Relaxed structures from a DFT study of interstitial H in amorphous InGaZnO4 (cooled at 3 K/ps)

They can include metastable forms and reference structures, such as a clean host or a free molecule. Learned potentials proposed many of the starting structures, and made any amorphous part.

A periodic cell (Ga24HIn24O96Zn24, charge +1), relaxed in r2SCAN:
169
Lattice="12.8775 0 0 0 12.8775 0 0 0 12.8775" pbc="T T T"
O 5.287 4.39 0.342
O 5.476 1.489 0.393
O 10.666 10.766 0.48
O 10.012 1.14 0.608
O 8.453 8.878 0.567
O 11.148 7.211 0.654
O 1.228 10.166 0.722
Zn 11.773 0.649 0.918
In 3.284 4.773 1.024
Zn 9.233 12.189 0.978
O 5.925 8.581 1.086
Zn 10.346 8.915 1.137
In 3.234 11.181 1.081
O 9.724 4.51 1.239
Ga 7.676 7.226 1.209
Zn 12.402 10.823 1.328
In 2.204 8.218 1.442
O 0.638 1.358 1.477
O 3.597 6.704 1.689
Ga 6.166 0.717 1.847
In 8.874 2.564 1.768
In 7.168 10.147 1.76
O 5.578 11.665 1.827
O 1.439 4.253 1.853
Ga 10.525 6.016 1.891
Zn 6.072 4.665 2.161
O 7.907 0.693 2.268
O 6.646 6.446 2.537
O 9.213 7.254 2.488
O 0.739 7.496 2.626
O 3.55 9.423 2.612
O 8.786 11.076 2.577
O 11.843 12.337 2.635
Ga 0.928 2.721 2.698
O 7.133 3.254 2.742
O 11.587 9.476 2.746
H 5.448 11.648 2.802
O 2.577 12.049 2.785
In 5.008 7.786 2.876
Zn 0.633 5.613 2.975
Zn 0.852 12.771 2.983
O 4.237 4.256 3.065
O 11.593 5.449 3.242
O 5.184 1.099 3.345
Ga 4.149 2.537 3.651
O 9.826 2.621 3.738
O 2.358 2.103 3.757
Ga 12.835 8.624 3.786
O 6.712 9.046 3.76
In 10.56 10.952 3.773
O 12.442 2.736 3.945
Zn 8.104 12.606 3.914
Zn 11.171 1.169 4.17
Ga 10.887 4.127 4.322
In 8.496 7.887 4.285
In 2.921 10.716 4.309
O 6.434 11.755 4.507
In 7.866 3.319 4.641
Zn 3.508 5.35 4.605
O 1.63 5.552 4.644
O 1.068 9.879 4.616
O 4.678 6.962 4.81
O 9.846 12.651 4.752
O 0.734 0.153 4.901
O 9.208 4.91 4.872
O 9.467 9.592 4.999
Ga 6.183 10.099 5.23
Ga 2.263 1.142 5.387
In 5.586 0.52 5.481
O 4.342 2.262 5.536
O 12.479 7.874 5.455
O 3.455 12.562 5.542
O 7.587 1.431 5.562
O 6.304 4.494 5.615
O 4.358 9.924 5.627
Ga 0.981 6.695 5.857
Zn 12.795 2.73 6.046
O 11.712 4.289 5.998
Ga 6.009 6.291 5.971
O 7.727 7.081 6.009
O 11.797 10.667 6.216
O 11.347 1.315 6.321
Zn 3.907 8.179 6.437
Ga 0.506 9.434 6.436
Ga 5.015 3.583 6.628
O 3.797 4.926 6.592
Zn 8.868 5.452 6.626
O 2.019 8.062 6.648
Ga 10.02 10.238 6.642
In 9.324 0.846 6.66
In 12.652 12.582 6.68
O 1.471 1.978 6.829
O 6.943 9.914 6.9
O 1.448 11.028 7.217
O 5.417 7.349 7.39
O 0.664 5.827 7.478
In 3.451 11.75 7.5
O 9.462 11.811 7.516
O 5.605 12.622 7.473
Ga 11.822 5.133 7.613
Zn 7.72 8.282 7.675
O 10.243 6.022 7.911
O 9.579 8.967 7.855
O 5.787 2.735 8.024
Zn 2.509 5.058 7.987
O 9.051 2.444 8.101
O 7.68 4.99 8.138
Ga 6.228 10.997 8.212
O 0.031 8.864 8.31
Zn 1.264 7.406 8.723
O 0.156 0.174 8.754
O 3.249 0.47 8.825
Ga 7.42 3.278 8.812
O 4.523 10.422 8.753
Zn 1.721 1.657 8.854
O 11.957 3.782 8.882
In 0.529 10.914 9.121
In 5.266 1.056 9.243
O 3.077 6.636 9.166
Ga 10.262 3.202 9.271
O 2.325 3.653 9.304
Ga 8.942 6.054 9.326
In 5.245 6.743 9.343
Ga 9.299 11.373 9.35
O 7.5 7.342 9.437
In 10.997 8.768 9.379
O 7.434 11.588 9.419
O 11.403 10.904 9.489
O 7.077 2.034 10.219
O 9.136 4.425 10.192
O 5.308 4.819 10.246
O 0.575 6.267 10.264
In 11.867 0.721 10.449
O 10.094 7.162 10.493
O 1.904 10.421 10.517
Zn 3.82 10.901 10.549
O 9.903 12.719 10.469
Ga 3.705 3.901 10.552
In 0.514 4.111 10.621
O 9.408 9.897 10.559
O 0.744 1.998 10.839
O 10.513 2.321 10.874
O 5.104 12.424 10.865
O 4.391 2.249 10.957
Zn 2.582 6.612 11.1
In 8.245 8.336 11.279
O 12.246 9.007 11.318
O 6.477 9.503 11.253
Zn 6.819 11.393 11.276
O 4.684 7.228 11.403
In 8.657 1.135 11.529
Zn 10.996 10.832 11.498
In 12.025 6.854 11.702
Ga 1.102 9.45 11.845
O 2.618 4.711 11.851
O 11.882 4.755 11.946
Zn 5.9 5.739 11.989
Ga 4.347 0.747 12.055
Zn 6.233 2.93 12.098
In 9.917 4.089 12.111
O 12.508 12.569 12.168
Ga 5.168 8.772 12.276
Zn 1.228 0.903 12.418
O 7.617 6.518 12.383
O 1.679 7.765 12.353
O 3.853 10.027 12.364
O 8.131 2.906 12.607
O 7.763 12.372 12.573
O 2.871 12.872 12.727

A periodic cell (Ga24HIn24O96Zn24, charge +1), relaxed in HSE06:
169
Lattice="12.8775 0 0 0 12.8775 0 0 0 12.8775" pbc="T T T"
O 5.467 1.471 0.399
O 5.281 4.399 0.351
O 10.661 10.755 0.476
O 10.011 1.152 0.611
O 11.128 7.186 0.648
O 8.446 8.87 0.586
O 1.223 10.162 0.715
Zn 11.771 0.658 0.927
In 3.285 4.778 1.039
Zn 9.216 12.202 0.956
O 5.908 8.596 1.088
Zn 10.347 8.901 1.127
In 3.2 11.18 1.063
O 9.724 4.493 1.219
Ga 7.672 7.224 1.21
Zn 12.395 10.818 1.32
O 0.64 1.373 1.487
In 2.197 8.211 1.453
O 3.578 6.696 1.716
Ga 6.158 0.701 1.848
In 8.87 2.561 1.761
In 7.16 10.132 1.768
O 5.596 11.658 1.842
O 1.453 4.26 1.879
Ga 10.507 5.997 1.891
Zn 6.062 4.661 2.177
O 7.897 0.704 2.263
O 6.621 6.454 2.511
O 9.196 7.224 2.509
O 0.721 7.518 2.625
O 3.539 9.412 2.599
O 8.764 11.088 2.558
O 11.851 12.328 2.622
Ga 0.935 2.728 2.708
O 7.159 3.276 2.748
O 11.582 9.481 2.753
H 5.467 11.642 2.812
O 2.57 12.023 2.777
In 5 7.786 2.867
Zn 0.622 5.632 2.984
Zn 0.857 12.787 2.988
O 4.233 4.237 3.074
O 11.581 5.424 3.228
O 5.195 1.102 3.349
Ga 4.147 2.524 3.661
O 9.835 2.612 3.721
In 10.531 10.964 3.72
O 2.36 2.089 3.768
Ga 12.835 8.645 3.796
O 6.727 9.05 3.758
O 12.45 2.728 3.95
Zn 8.099 12.624 3.911
Zn 11.165 1.165 4.178
Ga 10.892 4.111 4.325
In 8.509 7.925 4.285
In 2.926 10.703 4.295
O 6.436 11.761 4.521
In 7.875 3.305 4.64
Zn 3.504 5.35 4.609
O 1.631 5.593 4.644
O 1.079 9.881 4.629
O 9.847 12.634 4.746
O 4.694 6.955 4.799
O 0.728 0.145 4.908
O 9.218 4.859 4.903
O 9.501 9.605 4.991
Ga 6.18 10.102 5.223
Ga 2.257 1.123 5.388
In 5.591 0.518 5.485
O 4.365 2.255 5.537
O 12.488 7.891 5.46
O 3.455 12.553 5.548
O 7.604 1.427 5.565
O 6.319 4.498 5.626
O 4.363 9.899 5.577
Ga 0.981 6.713 5.87
Zn 12.792 2.713 6.038
O 11.73 4.286 5.995
Ga 6.025 6.297 5.956
O 7.739 7.089 5.99
O 11.344 1.294 6.318
O 11.83 10.674 6.273
Zn 3.913 8.174 6.423
Ga 0.523 9.441 6.45
Ga 5.023 3.585 6.62
O 3.781 4.897 6.586
Zn 8.871 5.46 6.631
Ga 10.052 10.252 6.634
In 9.332 0.836 6.66
O 2.022 8.071 6.654
In 12.664 12.586 6.691
O 1.463 1.949 6.831
O 6.916 9.906 6.899
O 1.46 11.037 7.243
O 5.407 7.314 7.389
O 0.659 5.837 7.482
In 3.438 11.79 7.514
O 9.471 11.813 7.515
O 5.6 12.64 7.473
Ga 11.823 5.132 7.604
Zn 7.742 8.293 7.672
O 9.598 8.981 7.841
O 10.25 6.02 7.913
O 5.79 2.74 8.019
Zn 2.514 5.061 7.996
O 9.069 2.434 8.095
O 7.706 4.97 8.153
Ga 6.215 11.011 8.198
O 0.033 8.862 8.325
Zn 1.251 7.396 8.74
O 4.508 10.455 8.738
O 0.139 0.159 8.764
O 3.258 0.5 8.829
Ga 7.432 3.254 8.788
Zn 1.711 1.662 8.866
O 11.954 3.789 8.877
In 0.519 10.904 9.122
In 5.268 1.075 9.242
O 3.071 6.637 9.174
Ga 10.265 3.207 9.268
O 2.321 3.667 9.328
Ga 8.946 6.046 9.328
In 5.232 6.742 9.341
Ga 9.296 11.369 9.345
O 7.51 7.339 9.427
In 10.993 8.772 9.374
O 7.435 11.572 9.398
O 11.407 10.889 9.511
O 7.093 2.018 10.188
O 9.17 4.432 10.203
O 5.288 4.84 10.252
O 0.573 6.261 10.297
In 11.864 0.711 10.456
O 10.097 7.171 10.48
O 9.398 9.883 10.545
O 1.88 10.434 10.528
Zn 3.802 10.915 10.54
O 9.905 12.711 10.463
Ga 3.704 3.907 10.57
In 0.501 4.111 10.613
O 0.73 2.007 10.832
O 5.098 12.442 10.846
O 10.511 2.305 10.857
O 4.411 2.263 10.967
Zn 2.581 6.6 11.112
In 8.233 8.333 11.274
O 12.245 8.974 11.326
O 6.493 9.512 11.272
Zn 6.809 11.406 11.253
O 4.7 7.255 11.386
In 8.653 1.135 11.505
Zn 10.971 10.816 11.496
In 11.975 6.833 11.685
Ga 1.094 9.437 11.844
O 2.634 4.711 11.877
O 11.872 4.74 11.93
Ga 4.348 0.749 12.047
Zn 5.884 5.755 11.995
Zn 6.226 2.926 12.132
In 9.927 4.051 12.109
O 12.504 12.594 12.177
Ga 5.169 8.792 12.274
Zn 1.224 0.914 12.423
O 7.604 6.54 12.379
O 1.743 7.796 12.358
O 3.882 10.071 12.358
O 7.766 12.392 12.54
O 8.131 2.89 12.592
O 2.872 0.008 12.725

A periodic cell (Ga24HIn24O96Zn24, charge -1), relaxed in r2SCAN:
169
Lattice="12.8775 0 0 0 12.8775 0 0 0 12.8775" pbc="T T T"
O 5.401 1.468 0.435
O 5.299 4.387 0.35
O 10.748 10.762 0.538
O 9.996 1.134 0.602
O 8.412 8.939 0.581
O 11.128 7.249 0.657
O 1.368 9.965 0.672
Zn 11.739 0.503 0.974
In 3.287 4.743 1.019
Zn 9.211 12.178 0.975
O 5.918 8.512 1.083
In 3.364 11.152 1.094
Ga 7.637 7.286 1.214
Zn 10.295 8.948 1.183
O 9.719 4.517 1.28
Zn 12.522 10.69 1.349
O 0.557 1.466 1.408
In 2.226 8.157 1.427
O 5.523 11.59 1.445
H 0.517 12.013 1.378
O 3.62 6.666 1.686
Ga 6.026 0.474 1.829
In 8.819 2.515 1.77
In 7.03 10.207 1.783
O 1.444 4.286 1.867
Ga 10.505 6.047 1.895
O 7.799 0.651 2.219
Zn 6.083 4.681 2.167
O 9.216 7.317 2.482
O 8.751 11.04 2.546
O 6.673 6.453 2.576
O 0.726 7.512 2.63
O 3.568 9.368 2.638
Ga 0.895 2.732 2.68
O 7.154 3.299 2.778
O 11.636 9.562 2.787
O 2.645 12.069 2.769
In 5.006 7.77 2.898
Zn 0.776 12.66 2.901
O 11.535 12.665 2.897
Zn 0.613 5.628 2.984
O 4.252 4.254 3.064
O 11.572 5.502 3.259
O 5.184 1.073 3.351
Ga 4.165 2.522 3.617
O 2.359 2.135 3.723
O 9.794 2.646 3.747
Ga 12.872 8.664 3.803
O 6.696 9.048 3.779
In 10.505 11.023 3.773
Zn 8.062 12.59 3.858
O 12.44 2.823 3.955
Zn 11.059 1.174 4.169
Ga 10.89 4.145 4.32
In 8.49 7.908 4.289
In 2.984 10.751 4.274
Zn 3.509 5.331 4.604
O 1.637 5.587 4.64
O 1.141 9.87 4.643
O 6.472 11.767 4.584
In 7.875 3.348 4.672
O 0.796 0.084 4.817
O 4.672 6.958 4.831
O 9.217 4.946 4.894
O 9.647 12.588 4.902
O 9.516 9.575 5.003
Ga 6.18 10.114 5.241
Ga 2.273 1.12 5.311
In 5.605 0.539 5.478
O 4.35 2.282 5.511
O 12.496 7.903 5.465
O 3.492 12.581 5.55
O 6.308 4.525 5.646
O 7.54 1.54 5.679
O 4.359 9.938 5.657
Ga 0.987 6.714 5.862
Zn 12.785 2.732 5.989
O 11.691 4.292 6.02
Ga 6.018 6.316 5.984
O 7.737 7.102 6.028
O 11.825 10.694 6.24
O 11.328 1.301 6.259
Zn 3.906 8.195 6.45
Ga 0.529 9.462 6.448
Ga 5.009 3.587 6.618
O 3.773 4.914 6.583
Ga 10.036 10.269 6.64
In 12.7 12.62 6.616
In 9.29 0.835 6.711
Zn 8.869 5.46 6.655
O 2.026 8.058 6.691
O 1.439 1.913 6.768
O 6.952 9.896 6.907
O 1.477 11.043 7.218
O 5.406 7.347 7.404
O 0.664 5.825 7.467
In 3.479 11.751 7.489
O 5.633 12.631 7.49
Ga 11.826 5.129 7.631
O 9.455 11.789 7.553
Zn 7.775 8.306 7.693
O 10.249 6.024 7.936
O 9.628 8.987 7.872
O 5.747 2.765 8.048
Zn 2.503 5.064 7.987
O 9.05 2.506 8.107
O 7.677 5.02 8.176
Ga 6.248 10.993 8.211
O 0.039 8.892 8.318
O 0.178 0.199 8.699
Zn 1.261 7.413 8.721
O 4.542 10.413 8.74
O 3.263 0.475 8.81
Zn 1.731 1.654 8.82
Ga 7.392 3.297 8.811
O 11.948 3.775 8.896
In 0.554 10.958 9.117
O 3.09 6.627 9.161
In 5.28 1.049 9.257
Ga 10.239 3.24 9.311
O 2.341 3.636 9.278
In 5.273 6.728 9.346
Ga 8.967 6.096 9.363
In 11.028 8.819 9.418
Ga 9.306 11.403 9.39
O 7.432 11.538 9.445
O 7.525 7.379 9.452
O 11.449 10.963 9.564
O 9.849 0.092 10.159
O 7.076 2.053 10.213
O 9.156 4.483 10.245
O 5.32 4.799 10.237
O 0.548 6.231 10.207
In 11.849 0.77 10.359
O 1.954 10.34 10.439
Ga 3.721 3.865 10.529
O 10.113 7.214 10.516
Zn 3.852 10.865 10.548
In 0.504 4.093 10.632
O 9.47 9.966 10.628
O 0.751 1.993 10.814
O 10.554 2.405 10.932
O 5.096 12.412 10.872
O 4.394 2.223 10.965
Zn 2.61 6.544 11.073
In 8.282 8.387 11.307
O 12.327 9.007 11.311
O 6.479 9.497 11.26
Zn 6.798 11.394 11.307
O 4.71 7.184 11.395
In 8.707 1.187 11.509
Zn 11.179 10.832 11.566
In 12.111 6.876 11.746
O 2.631 4.659 11.837
Ga 1.237 9.353 11.8
O 11.921 4.788 11.995
Zn 5.946 5.705 11.981
O 12.403 12.585 12.048
Ga 4.303 0.716 12.07
Zn 6.219 2.87 12.167
In 9.942 4.127 12.161
O 1.627 7.599 12.329
Ga 5.18 8.734 12.27
O 3.804 9.914 12.318
Zn 1.16 0.864 12.436
O 7.63 6.542 12.396
O 7.893 12.384 12.447
O 8.122 2.933 12.614
O 2.814 12.795 12.662

A periodic cell (Ga24HIn24O96Zn24, charge -1), relaxed in HSE06:
169
Lattice="12.8775 0 0 0 12.8775 0 0 0 12.8775" pbc="T T T"
O 5.288 4.407 0.366
O 5.387 1.455 0.456
O 10.744 10.756 0.534
O 9.991 1.146 0.6
O 8.406 8.936 0.589
O 11.11 7.227 0.651
O 1.373 9.963 0.669
Zn 11.739 0.518 0.977
In 3.282 4.756 1.035
Zn 9.198 12.191 0.961
O 5.908 8.526 1.08
In 3.358 11.155 1.09
Ga 7.624 7.294 1.212
Zn 10.298 8.938 1.163
O 9.709 4.504 1.25
Zn 12.523 10.688 1.338
O 0.561 1.475 1.415
In 2.215 8.159 1.433
H 0.519 12.022 1.362
O 5.521 11.585 1.469
O 3.602 6.669 1.705
Ga 6.019 0.466 1.845
In 8.814 2.512 1.761
In 7.023 10.204 1.772
O 1.454 4.29 1.891
Ga 10.48 6.03 1.89
O 7.79 0.662 2.222
Zn 6.071 4.684 2.191
O 9.196 7.295 2.496
O 8.729 11.05 2.531
O 6.646 6.468 2.556
O 0.716 7.531 2.634
O 3.56 9.36 2.63
Ga 0.902 2.735 2.685
O 7.176 3.318 2.777
O 11.638 9.573 2.793
O 2.654 12.049 2.773
In 4.997 7.777 2.889
Zn 0.785 12.665 2.898
O 11.529 12.659 2.885
Zn 0.599 5.644 2.992
O 4.243 4.239 3.073
O 11.554 5.473 3.238
O 5.192 1.08 3.366
Ga 4.16 2.513 3.634
O 2.358 2.121 3.735
O 9.8 2.636 3.726
In 10.482 11.033 3.728
Ga 12.872 8.682 3.813
O 6.706 9.062 3.771
Zn 8.056 12.598 3.859
O 12.446 2.815 3.954
Zn 11.063 1.166 4.161
Ga 10.893 4.127 4.32
In 8.497 7.958 4.283
In 2.985 10.737 4.269
Zn 3.502 5.336 4.61
O 1.634 5.622 4.64
O 6.479 11.779 4.614
In 7.881 3.333 4.666
O 1.15 9.872 4.655
O 0.788 0.069 4.823
O 4.687 6.955 4.819
O 9.226 4.892 4.92
O 9.65 12.573 4.894
O 9.546 9.593 4.997
Ga 6.175 10.119 5.234
Ga 2.261 1.096 5.309
In 5.607 0.545 5.489
O 4.368 2.281 5.517
O 12.504 7.918 5.469
O 4.364 9.915 5.612
O 3.491 12.575 5.562
O 7.555 1.538 5.678
O 6.322 4.53 5.652
Ga 0.987 6.73 5.873
Zn 12.781 2.714 5.982
O 11.711 4.291 6.013
Ga 6.036 6.323 5.964
O 7.75 7.112 6.001
O 11.332 1.28 6.25
O 11.855 10.701 6.29
Zn 3.913 8.189 6.437
Ga 0.544 9.467 6.461
Ga 5.018 3.595 6.613
O 3.759 4.892 6.579
Ga 10.066 10.287 6.636
In 12.711 12.622 6.628
In 9.302 0.827 6.693
Zn 8.877 5.471 6.655
O 2.03 8.066 6.693
O 1.429 1.88 6.769
O 6.922 9.888 6.907
O 1.489 11.05 7.243
O 5.401 7.314 7.4
O 0.662 5.834 7.471
In 3.464 11.798 7.51
O 5.625 12.649 7.495
Ga 11.83 5.128 7.621
O 9.468 11.8 7.554
Zn 7.794 8.315 7.686
O 10.26 6.025 7.935
O 9.641 9.006 7.859
O 5.754 2.771 8.039
Zn 2.508 5.065 7.997
O 9.083 2.484 8.097
O 7.714 4.99 8.185
Ga 6.231 11.005 8.198
O 0.041 8.887 8.329
O 0.164 0.184 8.712
Zn 1.251 7.403 8.734
O 4.522 10.449 8.729
O 3.275 0.51 8.825
Zn 1.72 1.657 8.834
Ga 7.417 3.26 8.773
O 11.952 3.784 8.891
In 0.543 10.943 9.117
O 3.082 6.63 9.167
In 5.291 1.069 9.259
Ga 10.249 3.244 9.302
O 2.341 3.646 9.303
In 5.257 6.728 9.342
Ga 8.974 6.083 9.361
O 7.537 7.369 9.438
In 11.023 8.82 9.412
Ga 9.302 11.392 9.383
O 7.433 11.521 9.422
O 11.451 10.939 9.569
O 9.868 0.036 10.22
O 7.106 2.016 10.16
O 5.298 4.824 10.244
O 0.551 6.223 10.238
O 9.197 4.486 10.252
In 11.85 0.759 10.37
Ga 3.722 3.869 10.549
O 10.12 7.216 10.505
O 1.926 10.357 10.457
Zn 3.831 10.883 10.545
In 0.498 4.092 10.629
O 9.46 9.945 10.611
O 0.739 2 10.812
O 10.546 2.379 10.906
O 5.095 12.429 10.859
O 4.433 2.243 10.986
Zn 2.604 6.534 11.082
In 8.272 8.38 11.298
O 12.319 8.98 11.317
O 6.494 9.502 11.268
Zn 6.795 11.402 11.282
O 4.718 7.213 11.376
In 8.69 1.177 11.488
Zn 11.15 10.837 11.558
In 12.06 6.859 11.726
Ga 1.219 9.345 11.803
O 2.645 4.658 11.861
O 11.914 4.774 11.982
Zn 5.924 5.725 11.984
Ga 4.314 0.72 12.067
O 12.403 12.595 12.055
Zn 6.203 2.878 12.234
In 9.958 4.078 12.154
O 1.668 7.621 12.335
Ga 5.183 8.753 12.263
O 3.83 9.952 12.316
Zn 1.16 0.857 12.443
O 7.611 6.568 12.392
O 7.876 12.393 12.439
O 8.116 2.91 12.596
O 2.828 12.808 12.666

A periodic cell (Ga24HIn24O96Zn24, charge -1), relaxed in r2SCAN:
169
Lattice="12.8775 0 0 0 12.8775 0 0 0 12.8775" pbc="T T T"
O 5.399 1.499 0.434
O 5.306 4.42 0.366
O 10.676 10.77 0.515
O 9.98 1.175 0.595
O 8.42 8.933 0.587
O 11.11 7.209 0.656
O 1.232 10.171 0.718
Zn 11.771 0.734 0.847
Zn 9.229 12.191 0.94
In 3.298 4.795 1.036
O 5.903 8.54 1.08
In 3.389 11.184 1.113
O 9.663 4.515 1.244
Ga 7.635 7.291 1.221
Zn 10.315 8.925 1.193
O 0.667 1.419 1.397
Zn 12.426 10.849 1.363
In 2.18 8.267 1.45
O 5.527 11.6 1.454
In 8.773 2.537 1.739
O 3.561 6.729 1.707
Ga 6.022 0.491 1.808
O 1.435 4.303 1.839
In 7.054 10.215 1.755
Ga 10.476 6.016 1.889
O 7.795 0.655 2.155
Zn 6.091 4.701 2.177
O 9.2 7.288 2.494
O 8.771 11.055 2.549
O 11.835 12.469 2.519
O 6.644 6.477 2.57
O 3.543 9.43 2.647
Ga 0.942 2.748 2.657
O 0.741 7.544 2.674
O 11.588 9.497 2.735
O 2.506 12.024 2.749
O 7.112 3.279 2.784
In 4.984 7.803 2.886
Zn 0.618 5.657 2.954
Zn 0.83 12.845 2.988
O 4.253 4.273 3.055
O 11.579 5.458 3.22
O 5.173 1.052 3.34
Ga 4.191 2.531 3.58
O 2.388 2.144 3.705
O 9.798 2.662 3.683
In 10.545 11.048 3.749
Ga 12.812 8.676 3.83
O 6.703 9.069 3.766
Zn 8.026 12.578 3.789
O 12.432 2.725 3.885
Zn 11.096 1.182 4.085
Ga 10.894 4.124 4.298
In 8.5 7.947 4.291
In 2.901 10.784 4.325
Zn 3.504 5.345 4.596
O 1.623 5.526 4.621
O 6.494 11.771 4.601
In 7.885 3.342 4.661
O 1.081 9.863 4.702
O 9.67 12.792 4.677
O 4.67 6.972 4.818
O 0.878 0.234 4.923
O 9.231 4.928 4.883
H 11.891 11.463 4.854
O 9.573 9.575 5.024
Ga 6.162 10.116 5.232
Ga 2.367 1.254 5.41
In 5.61 0.539 5.481
O 4.345 2.288 5.489
O 12.494 7.849 5.486
O 6.308 4.53 5.612
O 4.34 9.941 5.635
O 3.507 12.606 5.552
O 7.519 1.561 5.695
Ga 0.978 6.64 5.857
Zn 12.796 2.643 5.99
O 11.723 4.239 5.976
Ga 6.02 6.319 5.964
O 7.739 7.1 6.008
O 11.355 1.252 6.229
Zn 3.916 8.191 6.433
Ga 0.598 9.332 6.533
In 12.593 12.431 6.492
In 9.309 0.824 6.632
Ga 5.017 3.597 6.595
O 3.788 4.93 6.572
Zn 8.878 5.468 6.633
O 2.045 7.972 6.671
Ga 10.094 10.155 6.684
O 1.585 2.195 6.794
O 6.919 9.87 6.901
O 11.922 10.451 6.884
O 1.586 10.928 7.205
O 5.418 7.343 7.401
O 0.667 5.768 7.479
In 3.494 11.753 7.496
O 9.487 11.757 7.463
O 5.634 12.617 7.487
Ga 11.824 5.071 7.595
Zn 7.722 8.275 7.704
O 10.268 5.997 7.913
O 9.58 8.931 7.927
O 5.75 2.773 8.02
Zn 2.492 4.957 7.957
O 9.084 2.482 8.056
O 7.693 5.001 8.145
Ga 6.232 10.972 8.21
O 0.135 8.753 8.475
O 0.175 0.16 8.576
O 3.271 0.496 8.793
Zn 1.708 1.644 8.766
Ga 7.425 3.267 8.754
Zn 1.31 7.288 8.79
O 4.534 10.411 8.772
O 11.961 3.745 8.883
In 0.537 10.909 9.026
In 5.284 1.061 9.235
O 3.104 6.531 9.192
Ga 10.264 3.176 9.294
O 2.34 3.621 9.328
Ga 8.978 6.06 9.343
In 5.26 6.704 9.345
Ga 9.313 11.376 9.329
In 11.055 8.792 9.419
O 7.448 11.515 9.41
O 7.513 7.331 9.463
O 11.477 10.976 9.665
O 9.838 0.075 10.092
O 7.099 2.015 10.142
O 9.174 4.435 10.207
In 11.866 0.641 10.309
O 5.344 4.795 10.264
O 0.598 6.178 10.313
Ga 3.726 3.893 10.55
O 10.118 7.173 10.507
O 1.875 10.484 10.508
In 0.498 4.043 10.633
O 9.448 9.932 10.582
Zn 3.797 10.897 10.56
O 0.737 1.93 10.759
O 10.576 2.341 10.915
O 5.105 12.414 10.857
O 4.433 2.248 10.966
Zn 2.599 6.571 11.138
In 8.268 8.365 11.294
O 6.47 9.495 11.269
Zn 6.809 11.386 11.271
In 8.693 1.175 11.447
O 4.693 7.198 11.399
O 12.27 8.972 11.369
Zn 11.104 10.754 11.576
In 12.064 6.835 11.743
Ga 1.147 9.466 11.839
O 2.652 4.675 11.874
O 11.908 4.733 11.999
Zn 5.946 5.731 11.986
Ga 4.339 0.73 12.052
In 9.935 4.079 12.132
O 12.446 12.596 12.112
Zn 6.196 2.91 12.152
Ga 5.15 8.754 12.268
O 3.768 9.933 12.344
Zn 1.22 0.836 12.357
O 7.63 6.55 12.402
O 1.669 7.75 12.355
O 7.902 12.38 12.414
O 8.097 2.919 12.564
O 2.864 12.812 12.679
